Relaxed surfaces of RuRbC3N3 (Fm-3m)

Miller indices refer to the conventional cell with roughly a = 10.3 Å. A slab's termination, or an adsorbate's site, needn't be the most stable one. Unless it was free, the lattice is the bulk crystal's, which may come from another functional.

A (100) slab (12 C, 12 N, 4 Rb and 4 Ru atoms), relaxed in r2SCAN+rVV10 with the first 16 atoms held:
32
Lattice="7.3159 0 0 0 7.3159 0 0 0 24.2483" pbc="T T F"
Ru 0 0 11.125
C 1.419 1.419 11.125
C 5.897 1.419 11.125
N 2.245 2.245 11.125
N 5.071 2.245 11.125
Ru 3.658 3.658 11.125
N 2.245 5.071 11.125
N 5.071 5.071 11.125
C 1.419 5.897 11.125
C 5.897 5.897 11.125
C 0 0 13.132
N 3.658 3.658 13.123
Rb 3.658 0 13.712
Rb 0 3.658 13.712
N 0 0 14.3
C 3.658 3.658 14.291
N 0 0 7.921
C 3.658 3.658 7.937
Rb 3.658 0 8.921
Rb 0 3.658 8.921
C 0 0 9.09
N 3.658 3.658 9.111
Ru 0 0 16.192
N 1.411 1.411 16.213
N 5.905 1.411 16.213
C 2.237 2.237 16.213
C 5.079 2.237 16.213
Ru 3.658 3.658 16.167
C 2.237 5.079 16.213
C 5.079 5.079 16.213
N 1.411 5.905 16.213
N 5.905 5.905 16.213

A (100) slab (12 C, 12 N, 4 Rb and 4 Ru atoms), relaxed in r2SCAN+rVV10 with the first 6 atoms held:
32
Lattice="7.3159 0 0 0 7.3159 0 0 0 27.4052" pbc="T T F"
N 0 0 13.114
C 3.658 3.658 13.123
Rb 3.658 0 13.703
Rb 0 3.658 13.703
C 0 0 14.282
N 3.658 3.658 14.291
C 0 0 7.92
N 0 0 9.091
Rb 0 3.658 9.072
Ru 0 0 11.1
N 1.403 1.42 11.132
N 5.913 1.42 11.132
N 1.403 5.896 11.132
N 5.913 5.896 11.132
C 2.238 2.238 11.168
C 5.078 2.238 11.168
Ru 3.658 3.658 11.242
C 2.238 5.078 11.168
C 5.078 5.078 11.168
Ru 0 0 16.163
C 1.42 1.42 16.237
C 5.896 1.42 16.237
C 1.42 5.896 16.237
C 5.896 5.896 16.237
N 2.255 2.238 16.273
N 5.061 2.238 16.273
Ru 3.658 3.658 16.306
N 2.255 5.078 16.273
N 5.061 5.078 16.273
Rb 3.658 0 18.334
N 3.658 3.658 18.314
C 3.658 3.658 19.486

A (410) slab (54 C, 54 N, 18 Rb and 18 Ru atoms), relaxed in r2SCAN+rVV10 with the first 70 atoms held:
144
Lattice="10.3462 0 0 -5.1731 21.3293 0 0 0 29.7878" pbc="T T F"
Ru 0 5.019 12.285
N 1.998 5.019 12.285
C 3.166 5.019 12.285
Ru 5.173 5.019 12.285
C 7.18 5.019 12.285
N 8.348 5.019 12.285
N 0 6.957 12.77
C 5.173 6.966 12.772
C 5.173 15.543 12.847
N 0 15.541 12.856
Rb -2.587 18.193 12.912
Rb 2.587 18.193 12.912
N 0 20.845 12.969
C 5.173 20.843 12.978
C 0 8.09 13.053
N 5.173 8.099 13.055
C -2.007 10.037 13.54
Ru 0 10.037 13.54
C 2.007 10.037 13.54
N 3.175 10.037 13.54
Ru 5.173 10.037 13.54
N 7.171 10.037 13.54
C 0 11.984 14.027
N 5.173 11.976 14.024
C 0 20.561 14.102
N 5.173 20.559 14.111
Rb 2.587 1.882 14.167
Rb 7.76 1.882 14.167
N 0 4.534 14.223
C 5.173 4.532 14.232
N 0 13.118 14.31
C 5.173 13.109 14.308
C -3.166 15.056 14.794
N -1.998 15.056 14.794
Ru 0 15.056 14.794
N 1.998 15.056 14.794
C 3.166 15.056 14.794
Ru 5.173 15.056 14.794
N 0 16.994 15.279
C 5.173 17.003 15.281
N 5.173 4.249 15.365
C 0 4.251 15.357
Rb 2.587 6.901 15.422
Rb 7.76 6.901 15.422
C 0 9.551 15.487
N 5.173 9.553 15.478
C 0 18.128 15.562
N 5.173 18.136 15.565
N -3.175 20.075 16.049
C -2.007 20.075 16.049
Ru 0 20.075 16.049
C 2.007 20.075 16.049
N 3.175 20.075 16.049
Ru 5.173 20.075 16.049
N 0 0.684 16.534
C 5.173 0.692 16.536
N 0 9.267 16.62
C 5.173 9.269 16.611
Rb -2.587 11.919 16.676
Rb 2.587 11.919 16.676
N 0 14.571 16.733
C 5.173 14.569 16.742
C 0 1.817 16.817
N 5.173 1.826 16.819
Ru 0 3.764 17.304
C 2.007 3.764 17.304
N 3.175 3.764 17.304
Ru 5.173 3.764 17.304
N 7.171 3.764 17.304
C 8.339 3.764 17.304
N 0 1.686 8.318
N 5.173 5.661 9.143
C 0 0.906 9.19
C 0 5.991 9.243
Rb 2.173 3.436 9.485
Rb 8.173 3.436 9.485
C 5.173 5.47 10.296
N 0 5.576 10.341
N 0 10.447 10.369
C 5.173 10.808 10.445
N 5.173 18.231 10.746
C 5.173 19.395 10.676
Rb 2.514 8.273 10.769
Rb 7.832 8.273 10.769
C 2.002 0.038 11.052
N 3.176 0.027 11.073
N 7.17 0.027 11.073
C 8.344 0.038 11.052
Ru 0 0.065 11.063
Ru 5.173 0.069 11.147
N 5.173 1.94 11.502
C 0 10.403 11.537
C 0 1.954 11.612
N 5.173 10.527 11.584
N 5.173 15.423 11.685
N 0 3.098 11.848
C 5.173 3.076 11.797
C 0 15.983 11.769
Rb -2.793 13.246 12.019
Rb 2.793 13.246 12.019
C 0 5.717 17.778
N 5.173 5.687 17.784
C 0 14.287 17.869
N 5.173 14.274 17.872
Rb -2.697 16.828 17.897
Rb 2.697 16.828 17.897
C 5.173 6.831 18.018
N 0 6.86 18.013
C 0 19.623 17.991
N 5.173 19.581 18.012
Ru 5.173 8.797 18.426
N -1.995 8.802 18.471
Ru 0 8.811 18.455
N 1.995 8.802 18.471
C 3.163 8.791 18.471
C 7.184 8.791 18.471
C 5.173 10.722 18.949
N 0 10.737 18.956
C 5.173 19.268 19.143
N 0 19.386 19.138
C 0 3.236 19.246
C 0 11.868 19.247
N 5.173 11.856 19.226
Rb 1.934 0.712 19.383
Rb 8.413 0.712 19.383
N -3.178 13.786 19.721
C -2.01 13.803 19.73
Ru 0 13.829 19.69
C 2.01 13.803 19.73
N 3.178 13.786 19.721
Ru 5.173 13.784 19.701
N 5.173 15.698 20.212
C 0 15.764 20.201
N 0 2.791 20.324
C 5.173 16.834 20.481
N 0 16.905 20.466
Ru 0 18.744 20.927
C -3.164 18.779 20.987
N -1.993 18.796 20.979
N 1.993 18.796 20.979
C 3.164 18.779 20.987
Ru 5.173 18.775 20.952
C 5.173 20.668 21.658
N 0 0.405 22.13

A (210) slab (30 C, 30 N, 10 Rb and 10 Ru atoms), relaxed in r2SCAN+rVV10 with the first 36 atoms held:
80
Lattice="10.3462 0 0 -5.1731 11.5674 0 0 0 29.414" pbc="T T F"
N 0 7.834 12.21
C 5.173 7.838 12.202
C 0 4.109 12.581
N 5.173 4.1 12.577
Rb -2.587 10.411 12.84
Rb 2.587 10.411 12.84
C 5.173 5.145 13.099
N 0 5.153 13.103
C 0 1.416 13.479
N 5.173 1.42 13.47
N -1.998 6.94 13.997
Ru 0 6.94 13.997
N 1.998 6.94 13.997
C 3.166 6.94 13.997
Ru 5.173 6.94 13.997
C 7.18 6.94 13.997
N 0 0.893 14.523
C 5.173 0.898 14.515
N 0 8.727 14.89
C 5.173 8.736 14.895
Rb 2.587 3.47 15.154
Rb 7.76 3.47 15.154
C 0 9.772 15.413
N 5.173 9.78 15.417
N 0 6.047 15.784
C 5.173 6.043 15.792
Ru 0 0 16.31
N 1.998 0 16.31
C 3.166 0 16.31
Ru 5.173 0 16.31
C 7.18 0 16.31
N 8.348 0 16.31
C 0 5.525 16.829
N 5.173 5.52 16.837
N 0 1.787 17.204
C 5.173 1.795 17.208
N 0 6.628 7.666
C 0 7.554 8.375
N 0 3.937 8.969
N -3.18 9.246 9.453
C -2.009 9.25 9.457
Ru 0 9.234 9.499
C 2.009 9.25 9.457
N 3.18 9.246 9.453
Ru 5.173 9.294 9.506
C 0 3.256 9.916
Rb -1.943 5.787 10.275
Rb 1.943 5.787 10.275
N 5.173 11.011 10.325
C 0 11.018 10.393
C 0 0.508 10.811
N 5.173 0.499 10.906
N 5.173 8.318 11.133
C 0 8.369 11.164
Ru 0 2.302 11.693
C 2.008 2.303 11.699
N 3.176 2.304 11.728
N 7.17 2.304 11.728
C 8.339 2.303 11.699
Ru 5.173 2.272 11.773
Rb -2.181 8.315 17.532
Rb 2.181 8.315 17.532
N 5.173 2.839 17.741
C 0 2.855 17.678
N 5.173 10.589 18.08
C 0 10.973 18.27
Ru 5.173 4.587 18.497
C -2.005 4.613 18.606
Ru 0 4.603 18.596
C 2.005 4.613 18.606
N 3.177 4.61 18.581
N 7.169 4.61 18.581
C 5.173 9.911 19.039
C 0 6.498 19.354
N 0 10.971 19.438
Rb 2.214 0.982 19.457
Rb 8.132 0.982 19.457
N 0 7.661 19.467
C 0 3.397 20.259
N 0 2.454 20.951

A (110) slab (18 C, 18 N, 6 Rb and 6 Ru atoms), relaxed in r2SCAN+rVV10:
48
Lattice="7.3159 0 0 0 10.3462 0 0 0 27.7063" pbc="T T F"
N 2.187 0 7.906
N 5.129 0 7.906
C 1.372 0 8.738
C 5.944 0 8.738
Rb 3.658 1.906 9.758
Rb 3.658 8.441 9.758
Ru 0 0 10.215
C 0 2.006 10.213
N 0 3.179 10.235
N 0 7.168 10.235
C 0 8.34 10.213
Ru 0 5.173 10.328
C 1.423 0 11.619
C 5.893 0 11.619
N 1.42 5.173 11.595
N 5.896 5.173 11.595
N 2.251 0 12.445
N 5.064 0 12.445
C 2.24 5.173 12.431
C 5.076 5.173 12.431
Ru 3.658 0 13.853
N 3.658 1.997 13.853
Rb 0 2.268 13.853
C 3.658 3.163 13.853
Ru 3.658 5.173 13.853
C 3.658 7.184 13.853
Rb 0 8.078 13.853
N 3.658 8.349 13.853
N 2.251 0 15.262
N 5.064 0 15.262
C 2.24 5.173 15.275
C 5.076 5.173 15.275
C 1.423 0 16.088
C 5.893 0 16.088
N 1.42 5.173 16.111
N 5.896 5.173 16.111
Ru 0 5.173 17.379
Ru 0 0 17.492
C 0 2.006 17.493
N 0 3.179 17.472
N 0 7.168 17.472
C 0 8.34 17.493
Rb 3.658 1.906 17.948
Rb 3.658 8.441 17.948
C 1.372 0 18.968
C 5.944 0 18.968
N 2.187 0 19.8
N 5.129 0 19.8
